Relaxed structures: amorphous SiO2/HfO2 with an oxide layer of 50% Ge and 50% Tb

Each slab has the added oxide between SiO2 below and HfO2 above. Learned potentials melted, quenched and relaxed it. DFT then relaxed only its middle, for up to 12 steps.

A slab (Ge4Hf24O110Si24Tb4), relaxed in r2SCAN:
166
Lattice="10.5 0 0 0 10.5 0 0 0 29" pbc="T T F"
O 1.223 1.496 5.249
O 0.797 4.043 5.242
O 8.543 4.627 5.218
O 10.306 6.548 5.24
O 3.434 2.932 5.534
O 5.775 4.204 5.479
O 0.224 9.252 5.578
Si 10.056 5 5.723
Si 1.808 2.898 5.858
Si 1.114 0.074 6.03
Si 7.151 4.893 6.042
O 6.842 6.506 6.074
O 2.092 7.518 6.07
Si 0.482 7.724 6.122
O 2.669 10.062 6.084
Si 4.738 3.371 6.436
O 4.549 8.046 6.38
Si 3.081 8.616 6.718
Si 5.918 7.465 7.011
O 5.706 2.26 7.207
O 0.391 0.531 7.399
O 10.038 4.964 7.354
O 1.788 3.089 7.496
O 7.397 4.171 7.489
O 6.677 8.809 7.493
O 8.363 1.619 7.584
O 4.088 4.281 7.632
O 0.072 7.45 7.698
Si 7.131 2.637 7.973
Si 9.507 0.617 8.206
O 5.611 6.534 8.303
O 2.691 8.867 8.283
O 8.942 9.605 8.311
Si 2.647 4.184 8.368
O 1.87 5.605 8.358
Si 0.286 5.98 8.378
Si 7.537 9.067 8.839
O 7.911 7.617 9.544
O 7.053 2.625 9.595
O 4.771 8.71 9.642
Si 3.362 9.567 9.589
O 3.42 0.702 9.679
O 9.896 1.115 9.674
Si 4.902 7.062 9.729
O 3.034 3.477 9.768
O 10.105 6.058 9.824
O 6.902 10.012 9.968
O 7.732 5.061 10.15
O 3.361 6.658 10.211
Si 8.598 6.411 10.366
Si 3.018 2.056 10.556
Si 7.758 3.569 10.71
O 2.492 9.085 10.86
Si 10.346 1.862 11.002
O 1.463 1.999 11.015
O 9.337 3.215 11.064
O 5.741 6.651 11.069
Si 2.719 7.575 11.433
Si 7.049 9.84 11.596
O 4.111 2.206 11.774
O 8.515 9.371 11.935
O 8.675 6.62 11.96
O 6.895 3.417 12.11
O 6.636 0.795 12.152
O 1.368 7.217 12.217
O 9.934 1.215 12.38
O 6.038 8.849 12.397
Ge 5.69 2.158 12.541
Si 5.424 7.374 12.519
O 3.822 7.57 12.62
O 10.35 5.028 13.365
Si 9.329 6.265 13.391
Tb 9.663 9.957 13.588
Tb 9.32 2.998 13.744
O 5.833 6.546 13.827
Ge 1.33 7.781 13.939
O 9.991 7.624 14.025
O 0.85 2.476 14.198
O 1.33 9.515 14.156
O 5.588 2.286 14.28
O 8.18 5.783 14.435
O 8.423 1.149 14.56
O 2.013 6.63 14.976
Tb 1.295 4.532 15.078
Si 6.753 6.157 15.12
O 3.704 0.321 15.185
Tb 1.73 1.072 15.505
Ge 5.127 1.146 15.554
O 2.828 3.163 15.947
O 9.82 3.766 15.87
O 6.303 4.835 15.932
O 6.444 10.439 15.948
O 9.652 9.946 15.99
Ge 8.168 0.488 16.148
O 6.868 7.47 16.101
O 5.134 2.075 17.087
O 8.24 1.877 17.289
Hf 6.157 8.692 17.509
O 1.037 2.231 17.587
Hf 6.269 3.75 17.627
O 1.128 4.835 17.587
O 4.421 7.511 17.593
O 1.345 10.18 17.585
O 1.192 7.669 17.701
Hf 9.865 3.504 17.786
Hf 2.764 3.552 17.844
Hf 10.099 8.984 17.777
O 8.033 9.785 17.814
O 4.544 10.009 17.769
O 8.112 4.59 17.885
O 4.494 4.664 17.852
Hf 2.884 8.753 18.149
O 9.523 7.299 18.777
O 6.514 7.316 18.988
Hf 4.785 0.933 19.17
Hf 8.057 0.893 19.213
Hf 1.14 0.979 19.198
O 3.036 2.035 19.163
O 6.446 2.152 19.227
Hf 1.088 6.179 19.154
Hf 4.587 6.187 19.179
Hf 8.075 6.026 19.266
O 9.778 2.04 19.375
O 10.016 10.01 19.541
O 2.739 4.861 19.639
O 6.276 4.857 19.638
O 2.853 7.342 19.579
O 9.948 4.873 19.654
O 2.805 10.069 19.713
O 6.339 10.104 19.684
O 1.098 0.744 21.313
O 4.605 0.741 21.308
O 8.11 0.741 21.308
O 1.108 5.997 21.322
O 4.614 5.996 21.313
O 8.109 5.994 21.317
O 1.105 3.47 21.511
O 4.609 3.468 21.498
O 8.108 3.466 21.508
O 1.103 8.716 21.514
O 4.604 8.716 21.507
O 8.108 8.713 21.509
Hf 2.859 4.587 21.797
Hf 6.358 4.585 21.796
Hf 9.856 4.586 21.803
Hf 2.854 9.833 21.796
Hf 6.357 9.83 21.79
Hf 9.854 9.833 21.797
Hf 1.104 1.998 22.897
Hf 4.606 1.998 22.889
Hf 8.105 1.994 22.894
Hf 1.105 7.249 22.907
Hf 4.607 7.247 22.9
Hf 8.106 7.246 22.903
O 2.854 0.706 23.264
O 6.357 0.702 23.259
O 9.852 0.703 23.27
O 2.859 3.146 23.319
O 6.353 3.144 23.32
O 9.854 3.145 23.327
O 2.864 5.955 23.272
O 6.357 5.952 23.273
O 9.855 5.954 23.279
O 2.856 8.398 23.327
O 6.356 8.396 23.323
O 9.854 8.397 23.331

A slab (Ge4Hf24O110Si24Tb4), relaxed in r2SCAN:
166
Lattice="10.5 0 0 0 10.5 0 0 0 29" pbc="T T F"
O 4.267 8.167 5.116
O 4.216 2.88 5.244
O 5.078 5.465 5.169
O 3.462 0.288 5.359
O 1.594 2.156 5.638
O 9.48 2.924 5.556
O 6.843 3.628 5.608
Si 5.203 6.975 5.795
O 1.657 8.867 5.755
Si 3.172 1.799 5.915
Si 5.261 3.991 5.869
O 6.788 7.422 5.897
Si 3.259 9.254 5.866
O 10.28 0.239 5.991
O 8.656 5.58 6.078
O 9.494 8.159 6.127
Si 0.085 1.847 6.187
Si 8.335 3.964 6.183
Si 0.212 9.227 6.478
Si 8.275 7.118 6.559
O 4.516 6.729 7.235
O 3.715 9.208 7.436
O 3.427 1.845 7.526
O 4.916 3.97 7.481
O 0.013 2.103 7.789
O 8.313 3.641 7.763
O 0.502 9.185 8.097
O 8.092 7.309 8.179
Si 3.869 7.798 8.234
Si 4.4 2.756 8.455
Si 9.313 2.744 8.657
O 2.362 7.375 8.662
O 5.733 1.923 8.85
O 8.3 1.605 9.314
O 10.38 6.974 9.335
Si 1.05 8.089 9.26
O 4.958 7.986 9.377
Si 8.836 7.326 9.63
O 3.577 3.407 9.672
O 10 3.573 9.818
Si 6.87 1.975 9.999
O 8.182 6.233 10.619
O 8.845 8.714 10.58
O 7.128 3.404 10.763
O 1.405 8.438 10.849
Si 4.821 8.065 10.964
O 6.276 0.992 11.145
Si 3.04 3.071 11.159
O 1.44 2.91 11.279
Si 10.36 3.084 11.306
O 4.506 9.608 11.303
O 3.592 7.181 11.448
O 3.713 1.645 11.508
O 6.137 7.454 11.582
Si 4.875 0.579 11.839
O 9.787 1.616 11.755
Si 7.394 6.591 11.999
Si 2.212 7.683 12.122
Si 7.798 3.804 12.2
O 9.423 4.072 12.207
O 3.373 4.263 12.172
Si 8.876 8.994 12.2
O 1.567 6.254 12.616
O 8.077 10.349 12.648
O 7.115 5.172 12.714
O 8.245 7.65 12.921
Si 8.773 1.29 12.982
O 10.291 9.233 12.979
O 7.599 2.46 13.136
Si 2.364 4.948 13.295
O 2.651 8.687 13.402
O 4.836 0.426 13.456
O 1.5 3.788 14.002
Ge 4.23 9.402 14.143
O 5.406 8.184 14.168
O 3.402 5.678 14.303
O 9.496 1.373 14.414
Ge 10.231 9.002 14.75
Tb 1.031 1.917 15.102
O 0.39 7.469 15.073
O 6.234 5.587 15.306
Ge 4.508 5.233 15.582
O 8.761 9.502 15.618
O 3.569 9.801 15.729
Tb 6.913 8.116 15.754
O 0.757 10.117 15.759
Tb 7.523 1.389 15.98
Tb 2.243 8.013 16.073
O 6.155 10.208 16.121
O 4.296 3.622 16.194
O 8.108 3.492 16.322
O 8.36 6.534 16.534
O 4.008 6.654 16.502
Ge 7.397 5.058 16.619
O 0.367 2.069 17.044
Hf 10.011 10.053 17.582
Hf 4.835 10.253 17.594
O 5.986 1.699 17.718
O 5.982 5.045 17.847
O 0.676 8.21 17.763
O 5.927 8.219 17.819
O 8.613 1.14 17.928
O 3.419 1.375 18.036
O 0.427 4.981 17.985
O 3.331 8.568 18.139
Hf 4.513 3.17 18.238
O 8.69 8.622 18.192
Hf 9.762 3.247 18.262
O 8.48 4.92 18.34
O 3.393 4.97 18.403
Hf 9.704 6.707 18.354
Hf 4.492 6.786 18.502
O 0.718 10.402 19.122
O 5.88 10.221 19.383
Hf 7.165 1.386 19.546
Hf 2.08 1.401 19.62
O 0.731 3.051 19.62
Hf 1.781 4.938 19.588
Hf 1.867 8.515 19.584
Hf 7.162 8.542 19.586
Hf 7.02 4.941 19.718
O 5.919 3.221 19.755
O 0.677 6.73 19.812
O 5.941 6.691 19.909
O 8.483 3.04 19.988
O 3.225 3.112 20.04
O 8.461 6.77 20.029
O 3.153 6.837 20.075
O 3.035 10.185 20.176
O 8.287 10.23 20.168
O 7.242 1.45 21.736
O 1.992 1.453 21.735
O 1.992 4.951 21.737
O 7.24 4.952 21.737
O 7.242 8.448 21.735
O 1.992 8.452 21.735
O 9.772 1.449 21.935
O 4.52 1.452 21.936
O 9.77 4.946 21.936
O 4.52 4.955 21.935
O 9.771 8.449 21.933
O 4.521 8.452 21.933
Hf 3.409 3.203 22.22
Hf 8.659 3.197 22.221
Hf 3.409 6.703 22.22
Hf 8.66 6.698 22.22
Hf 3.409 10.201 22.22
Hf 8.66 10.2 22.22
Hf 0.748 1.447 23.323
Hf 5.995 1.45 23.323
Hf 0.746 4.946 23.323
Hf 5.995 4.952 23.324
Hf 0.745 8.448 23.322
Hf 5.997 8.45 23.322
O 2.043 3.199 23.693
O 4.849 3.204 23.748
O 7.29 3.199 23.692
O 10.102 3.197 23.748
O 2.043 6.702 23.694
O 4.852 6.704 23.747
O 7.294 6.703 23.695
O 10.103 6.698 23.745
O 2.043 10.199 23.693
O 4.851 10.2 23.747
O 7.292 10.203 23.692
O 10.102 10.198 23.747

A slab (Ge4Hf24O110Si24Tb4), relaxed in r2SCAN:
166
Lattice="10.5 0 0 0 10.5 0 0 0 29" pbc="T T F"
O 6.141 0.869 5.103
O 4.824 8.987 5.224
O 6.362 3.542 5.33
O 5.346 5.989 5.282
O 8.602 1.873 5.39
O 3.577 0.885 5.724
Si 7.016 2.098 5.73
Si 4.957 0.007 5.832
O 0.947 1.643 5.864
O 10.083 3.88 5.853
O 9.335 6.486 5.914
Si 5.143 7.518 5.891
O 1.465 5.712 5.958
Si 9.977 2.309 6.199
Si 5.979 4.816 6.26
Si 10.425 5.354 6.41
O 6.708 7.78 6.372
Si 2.174 0.802 6.544
O 1.809 9.721 6.516
Si 7.979 6.825 6.79
O 3.753 7.246 6.755
O 7.331 5.355 6.979
Si 2.366 6.455 7.109
O 6.782 2.084 7.343
O 5.356 10.391 7.429
O 5.014 4.557 7.54
O 9.706 1.882 7.746
O 1.222 7.476 7.654
Si 1.21 9.049 7.864
O 10.347 5.186 8.025
O 2.41 1.189 8.14
O 8.545 7.534 8.11
O 10.334 9.829 8.139
Si 6.513 0.741 8.2
O 2.702 5.34 8.236
O 7.905 10.429 8.219
Si 9.359 0.531 8.58
Si 4.13 4.897 8.857
O 2.244 9.351 9.121
Si 2.452 0.409 9.563
O 6.067 1.401 9.609
Si 10.289 4.949 9.612
O 4.561 6.258 9.633
O 4.188 3.51 9.714
Si 8.432 7.3 9.707
O 9.532 3.593 9.991
O 7.047 6.517 10.046
O 9.144 1.021 10.106
O 9.554 6.227 10.228
O 3.746 0.918 10.358
Si 4.818 2.129 10.353
O 1.227 0.75 10.539
O 1.156 4.88 10.586
O 8.774 8.585 10.559
Si 5.617 6.754 10.76
Si 9.176 2.369 10.98
O 5.681 8.289 11.334
O 7.816 2.753 11.731
O 5.264 2.534 11.851
O 5.168 5.788 11.996
Si 0.877 0.915 12.118
O 10.273 2.135 12.15
Si 1.182 5.253 12.141
Tb 9.605 8.337 12.481
O 0.597 6.576 12.676
O 2.19 1.542 12.849
Si 6.582 2.793 12.756
Si 6.405 8.601 12.8
O 0.33 10.062 12.765
O 7.724 9.548 12.942
O 1.814 4.18 13.089
O 7.197 7.122 13.133
Ge 6.008 5.835 13.544
O 6.594 4.189 13.622
O 5.281 9.04 13.844
Si 2.302 2.787 13.865
O 6.654 1.792 14.011
O 3.723 3.049 14.482
Tb 7.743 0.081 14.963
O 1.239 2.408 15.043
O 5.181 6.253 14.968
O 8.649 5.891 15.529
O 10.031 8.151 15.628
Tb 5.361 2.665 15.712
O 7.156 8.53 15.702
Tb 4.781 8.235 15.789
O 9.435 3.273 16.058
O 2.726 7.01 16.196
Ge 8.47 7.525 16.175
O 6.159 0.696 16.356
O 9.3 0.181 16.464
Ge 0.627 3.09 16.49
O 6.605 4.302 16.516
Ge 8.348 4.516 16.547
Hf 1.365 8.415 16.492
O 3.009 9.684 16.526
O 1.438 4.478 17.122
O 7.888 7.177 17.833
O 0.73 1.977 17.883
O 4.438 4.489 17.937
Hf 2.756 5.771 17.938
O 4.374 1.792 17.957
O 4.685 7.003 17.964
O 1.086 7.179 18.048
O 1.012 9.807 18.088
Hf 2.989 0.177 18.344
Hf 9.585 0.405 18.342
Hf 6.327 0.658 18.331
O 8.025 1.918 18.252
O 8.22 4.759 18.288
Hf 6.185 5.507 18.274
O 4.856 9.726 18.598
O 7.678 9.793 18.754
Hf 4.38 3.069 19.574
O 2.623 4.178 19.599
Hf 0.993 3.024 19.726
Hf 8.212 3.239 19.731
Hf 8.227 8.034 19.658
Hf 4.43 8.066 19.679
Hf 0.949 8.283 19.704
O 6.216 4.181 19.767
O 2.766 9.314 19.836
O 9.787 9.383 19.786
O 9.965 4.152 19.929
O 2.745 1.58 20.024
O 2.849 6.784 19.953
O 6.308 7.027 20.035
O 6.064 1.62 20.116
O 9.801 1.616 20.131
O 9.818 6.93 20.166
O 1.02 2.756 21.77
O 4.514 2.759 21.768
O 8.022 2.756 21.767
O 1.019 8.005 21.765
O 4.514 8.008 21.765
O 8.022 8.006 21.762
O 1.023 0.229 21.96
O 4.522 0.233 21.959
O 8.023 0.231 21.961
O 1.025 5.478 21.961
O 4.522 5.482 21.96
O 8.024 5.48 21.954
Hf 6.274 6.598 22.246
Hf 9.775 6.597 22.248
Hf 6.274 1.348 22.251
Hf 9.774 1.347 22.252
Hf 2.772 1.35 22.253
Hf 2.772 6.599 22.251
Hf 8.024 4.014 23.348
Hf 1.022 9.261 23.35
Hf 4.522 9.264 23.349
Hf 8.023 9.26 23.348
Hf 1.023 4.012 23.354
Hf 4.522 4.015 23.351
O 2.771 2.723 23.724
O 6.272 2.723 23.719
O 9.773 2.72 23.723
O 2.77 7.972 23.721
O 6.273 7.972 23.714
O 9.772 7.969 23.717
O 2.775 5.165 23.781
O 6.276 5.163 23.775
O 9.772 5.163 23.777
O 2.774 10.414 23.779
O 6.272 10.412 23.778
O 9.773 10.411 23.779

A slab (Ge4Hf24O110Si24Tb4), relaxed in r2SCAN:
166
Lattice="10.5 0 0 0 10.5 0 0 0 29" pbc="T T F"
O 1.266 4.502 5.125
O 0.423 7.21 5.233
O 9.204 5.132 5.302
O 2.024 1.841 5.45
O 6.231 4.824 5.49
O 1.295 9.807 5.518
O 7.524 7.031 5.558
O 6.347 9.361 5.639
Si 0.225 5.643 5.689
O 9.134 9.117 5.673
O 3.734 3.728 5.834
Si 7.704 5.474 5.896
Si 2.143 3.384 5.954
Si 0.193 8.676 5.958
O 3.873 10.435 6.042
Si 7.675 8.526 6.12
Si 2.305 0.413 6.184
Si 4.957 4.532 6.518
Si 5.14 9.681 6.715
O 4.251 5.845 7.156
O 0.579 5.734 7.283
O 7.866 5.01 7.445
O 1.551 3.405 7.496
O 4.654 8.32 7.454
O 0.396 8.59 7.55
O 5.615 3.677 7.735
O 7.579 8.41 7.745
O 2.048 0.667 7.767
O 5.914 10.472 7.917
O 7.849 2.363 8.184
Si 4.088 7.032 8.244
Si 7.139 3.821 8.264
Si 1.022 4.642 8.408
O 2.556 7.418 8.594
Si 7.001 9.549 8.74
O 10.383 1.299 8.906
Si 1.189 8.236 8.898
O 10.078 3.909 9.034
Si 9.295 2.451 9.128
Si 1.388 0.761 9.2
O 4.77 6.335 9.532
O 8.203 10.455 9.456
O 2.054 4.763 9.596
O 1.432 9.695 9.678
O 6.739 4.376 9.784
O 0.39 7.327 9.945
O 2.22 1.935 10.005
O 6.396 8.714 9.988
Si 5.252 5.019 10.322
Si 2.627 3.45 10.448
O 4.218 3.763 10.386
O 8.638 2.224 10.635
Si 8.503 0.56 10.979
O 8.802 6.285 11.003
Si 10.192 6.964 11.359
O 9.989 0.261 11.659
Tb 7.838 4.579 11.818
O 5.724 5.531 11.764
O 1.939 3.675 11.868
Tb 7.137 8.303 11.991
O 7.456 10.465 12.002
O 0.77 6.084 12.244
O 9.676 8.278 12.202
O 9.941 3.998 12.788
Si 0.974 4.558 12.804
Si 10.228 9.692 12.884
O 1.328 9.512 13.131
O 7.701 3.116 13.482
O 7.554 6.258 13.456
O 4.421 3.768 13.585
O 5.643 8.319 13.694
Tb 5.103 6.029 13.914
Si 9.169 3.365 14.157
O 2.956 7.2 14.216
O 1.607 4.304 14.279
O 9.434 9.875 14.26
Ge 2.276 8.873 14.445
O 9.981 2.078 14.535
O 3.656 9.904 14.598
Tb 6.015 2.438 14.832
Ge 3.224 3.789 14.846
Si 5.208 9.384 14.875
O 6.106 0.197 14.971
Ge 7.821 5.746 15.145
O 9.169 4.62 15.191
O 6.325 4.853 15.31
O 3.649 5.289 15.663
Hf 9.216 0.709 15.768
O 3.854 2.51 15.882
Ge 2.399 6.584 15.892
O 1.47 8.289 15.89
O 7.774 2.19 16.113
O 7.91 7.074 16.243
O 5.113 8.442 16.273
O 0.369 0.939 16.721
O 1.036 5.835 16.663
O 3.181 7.026 17.479
O 8.511 0.358 17.735
Si 4.607 7.753 17.669
O 5.833 3.586 17.807
O 2.308 3.507 17.882
O 5.724 1.005 18.02
Hf 4.114 2.363 17.966
O 2.619 0.929 18.111
Hf 7.466 2.224 18.134
O 5.764 6.675 18.128
Hf 0.552 7.101 18.129
Hf 0.848 2.089 18.238
O 9.449 2.899 18.211
O 9.338 5.824 18.197
Hf 7.821 7.182 18.248
O 9.521 8.4 18.265
O 4.383 8.93 18.808
O 1.516 8.506 19.112
O 7.341 8.85 19.376
Hf 9.133 10.026 19.393
Hf 5.768 4.86 19.484
Hf 2.49 10.062 19.529
Hf 5.848 10.217 19.549
Hf 9.396 4.411 19.595
Hf 2.428 4.644 19.609
O 4.135 3.462 19.688
O 7.511 3.597 19.694
O 0.528 0.595 19.783
O 0.736 3.443 19.921
O 0.784 6.017 19.861
O 7.593 0.873 20.003
O 4.035 5.95 20.034
O 7.518 6.076 19.988
O 4.159 0.708 20.126
O 2.353 4.867 21.653
O 5.856 4.858 21.656
O 9.353 4.862 21.653
O 2.348 10.113 21.653
O 5.854 10.109 21.658
O 9.345 10.112 21.656
O 2.351 7.389 21.839
O 5.85 7.383 21.846
O 9.348 7.387 21.843
O 2.353 2.137 21.854
O 5.854 2.134 21.861
O 9.351 2.138 21.857
Hf 0.6 1.023 22.142
Hf 4.101 1.023 22.149
Hf 7.602 1.02 22.15
Hf 0.6 6.272 22.131
Hf 4.099 6.27 22.137
Hf 7.6 6.268 22.137
Hf 2.353 3.609 23.239
Hf 5.855 3.605 23.243
Hf 9.355 3.608 23.241
Hf 2.349 8.853 23.232
Hf 5.851 8.851 23.237
Hf 9.349 8.851 23.235
O 0.602 4.898 23.604
O 4.1 4.896 23.608
O 7.605 4.895 23.611
O 0.596 10.142 23.607
O 4.096 10.141 23.611
O 7.599 10.139 23.616
O 0.604 2.457 23.67
O 4.103 2.457 23.675
O 7.604 2.455 23.677
O 0.601 7.702 23.659
O 4.098 7.701 23.663
O 7.6 7.699 23.663

A slab (Ge4Hf24O110Si24Tb4), relaxed in r2SCAN:
166
Lattice="10.5 0 0 0 10.5 0 0 0 29" pbc="T T F"
O 4.432 2.27 5.055
O 1.666 3.479 5.172
O 6.175 0.134 5.34
O 9.395 3.806 5.399
O 7.003 2.709 5.473
O 8.606 9.774 5.724
Si 5.783 1.675 5.782
Si 3.135 2.977 5.788
O 7.207 5.324 6.015
O 6.801 7.912 5.997
O 0.163 8.031 6.047
Si 0.353 3.848 6.123
Si 7.929 3.869 6.125
Si 7.053 9.508 6.166
O 0.58 0.2 6.28
O 3.737 4.37 6.353
O 2.503 6.864 6.499
Si 10.016 9.482 6.463
O 0.433 5.36 6.74
O 2.725 1.775 6.793
Si 6.63 6.561 6.902
Si 0.928 6.899 6.953
Si 3.577 5.791 7.099
O 5.041 6.431 7.19
Si 1.262 1.297 7.283
O 0.365 2.667 7.27
O 5.627 1.62 7.416
O 8.175 3.65 7.712
O 6.676 9.743 7.739
O 9.646 9.429 8.031
O 7.392 6.573 8.346
Si 6.426 0.661 8.474
O 2.892 5.455 8.53
O 0.65 7.372 8.508
O 1.536 0.612 8.712
O 7.923 1.244 8.737
Si 8.44 2.732 9.081
Si 10.223 8.51 9.227
O 9.986 2.544 9.483
O 5.531 0.546 9.806
Si 7.998 6.617 9.839
O 1.973 3.444 9.885
O 9.133 5.39 9.944
Si 2.483 4.986 9.987
O 8.961 7.921 10.013
Si 1.601 0.072 10.219
O 0.592 9.322 10.323
Si 0.671 2.723 10.526
O 3.098 10.119 10.495
O 7.759 3.016 10.559
O 1.251 5.865 10.58
O 6.91 6.586 10.977
Si 4.599 10.459 11.009
O 3.702 5.132 11.056
Si 10.302 5.368 11.058
O 1.105 1.312 11.171
O 0.04 3.813 11.6
O 5.22 9.138 11.602
O 4.33 1.117 12.142
Si 7.849 2.885 12.183
O 9.811 6.176 12.353
Si 3.632 4.617 12.604
Tb 5.721 7.39 12.583
O 7.698 4.433 12.677
O 6.695 1.916 12.755
O 4.902 3.67 12.881
O 9.111 2.193 13.005
O 2.332 3.865 13.046
Si 5.144 2.082 13.128
Si 8.627 5.613 13.306
O 3.862 6.059 13.474
O 7.71 6.853 13.766
Tb 0.555 3.253 14.056
O 8.362 10.03 14.318
Ge 9.311 0.949 14.402
O 0.528 1.094 14.368
O 9.358 4.837 14.528
O 5.777 8.642 14.465
O 4.833 1.718 14.702
O 1.645 5.425 15.235
Ge 3.35 5.943 15.205
Hf 7.693 8.355 15.254
O 4.379 4.609 15.651
O 8.984 1.955 15.862
Tb 4.813 9.705 16.05
Ge 4.581 2.922 16.097
O 3.397 7.4 16.133
Tb 8.044 4.579 16.252
O 0.411 3.531 16.419
O 7.007 6.497 16.392
O 9.353 8.364 16.405
O 6.329 2.981 16.544
O 3.079 2.182 16.603
Si 0.899 5.057 16.644
O 6.719 9.062 16.876
O 10.07 5.874 17.059
Hf 9.939 2.043 17.666
O 1.972 5.363 17.846
Ge 9.808 7.553 17.85
O 5.024 0.665 18.007
O 4.535 8.619 18.019
O 1.068 0.67 18.081
Hf 6.35 7.4 18.111
O 8.583 3.646 18.242
O 1.056 7.952 18.226
O 8.205 1.011 18.262
O 4.753 6.083 18.265
Hf 3.008 7.301 18.34
O 4.569 3.187 18.352
Hf 6.458 2.154 18.471
Hf 2.698 2.169 18.621
O 8.304 6.747 18.606
O 0.801 3.079 18.91
O 9.62 8.878 19.214
O 6.549 8.891 19.622
Hf 0.999 9.816 19.566
Hf 4.711 9.965 19.629
Hf 4.735 4.692 19.728
O 2.858 8.876 19.732
O 6.548 3.65 19.828
Hf 1.346 4.785 19.795
Hf 8.153 5.042 19.751
Hf 8.163 10.168 19.762
O 3.052 0.845 20.091
O 2.964 3.606 20.099
O 2.927 6.156 20.142
O 6.403 0.893 20.206
O 10.049 5.691 20.203
O 6.435 6.111 20.178
O 9.98 0.679 20.254
O 1.217 4.875 21.843
O 4.716 4.878 21.841
O 8.225 4.876 21.843
O 1.218 10.125 21.842
O 4.719 10.129 21.842
O 8.226 10.125 21.843
O 1.217 2.153 22.038
O 4.714 2.156 22.035
O 8.215 2.153 22.04
O 1.214 7.403 22.042
O 4.714 7.405 22.039
O 8.211 7.402 22.041
Hf 2.965 1.042 22.326
Hf 6.464 1.043 22.327
Hf 9.966 1.04 22.326
Hf 2.963 6.292 22.328
Hf 6.462 6.292 22.329
Hf 9.963 6.29 22.329
Hf 1.217 3.626 23.427
Hf 4.715 3.627 23.426
Hf 8.218 3.627 23.427
Hf 1.215 8.877 23.428
Hf 4.715 8.878 23.427
Hf 8.215 8.876 23.428
O 9.966 2.481 23.85
O 2.965 4.923 23.8
O 6.466 4.921 23.798
O 9.967 4.921 23.802
O 2.964 10.172 23.799
O 6.466 10.172 23.797
O 9.967 10.17 23.8
O 2.967 2.481 23.852
O 6.463 2.482 23.851
O 2.965 7.732 23.853
O 6.46 7.731 23.855
O 9.962 7.73 23.852
